Relaxed crystal structures

WSbAsO6 (Pc), relaxed in r2SCAN:
{"group": "Pc", "cell": {"a": 9.379, "b": 4.968, "c": 5.526, "beta": 98.17}, "sites": [["W", "2a", 0, 0.7507, 0.04], ["As", "2a", 0.3219, 0.3504, 0.1047], ["Sb", "2a", 0.6635, 0.1957, 0.8645], ["O", "2a", 0.4227, 0.4552, 0.858], ["O", "2a", 0.5635, 0.0591, 0.1287], ["O", "2a", 0.1888, 0.6086, 0.025], ["O", "2a", 0.8174, 0.9, 0.9704], ["O", "2a", 0.0603, 0.9745, 0.2884], ["O", "2a", 0.945, 0.5269, 0.7152]]}

WSb2O6 (P21), relaxed in r2SCAN:
{"group": "P2_1", "cell": {"a": 9.289, "b": 4.99, "c": 5.577, "beta": 96.82}, "sites": [["W", "2a", 0.0096, 0.045, 0.7568], ["Sb", "2a", 0.3322, 0.5542, 0.8845], ["Sb", "2a", 0.669, 0.4474, 0.6137], ["O", "2a", 0.4384, 0.6906, 0.6141], ["O", "2a", 0.5661, 0.3183, 0.889], ["O", "2a", 0.1849, 0.8517, 0.7663], ["O", "2a", 0.8123, 0.1407, 0.73], ["O", "2a", 0.0587, 0.2288, 0.0332], ["O", "2a", 0.9432, 0.7822, 0.4629]]}

WSb2O7 (Pc), relaxed in r2SCAN:
{"group": "Pc", "cell": {"a": 9.627, "b": 4.92, "c": 5.406, "beta": 96.39}, "sites": [["W", "2a", 0.992, 0.7491, 0.972], ["Sb", "2a", 0.3066, 0.2988, 0.9438], ["Sb", "2a", 0.6146, 0.254, 0.3911], ["O", "2a", 0.058, 0.9618, 0.735], ["O", "2a", 0.9552, 0.5486, 0.2883], ["O", "2a", 0.1868, 0.5949, 0.0804], ["O", "2a", 0.4159, 0.4036, 0.3022], ["O", "2a", 0.6692, 0.4334, 0.0959], ["O", "2a", 0.5474, 0.0525, 0.6702], ["O", "2a", 0.8162, 0.1198, 0.4525]]}

AgWSbO6 (Ima2), relaxed in r2SCAN:
{"group": "Ima2", "cell": {"a": 7.238, "b": 10.098, "c": 7.453}, "sites": [["Ag", "4b", 0.25, 0.2447, 0.08], ["W", "4b", 0.25, 0.7384, 0.1216], ["Sb", "4a", 0, 0, 0.3374], ["O", "4b", 0.25, 0.0824, 0.3389], ["O", "4b", 0.25, 0.6861, 0.3462], ["O", "8c", 0.0627, 0.6301, 0.6517], ["O", "8c", 0.0642, 0.6259, 0.029]]}
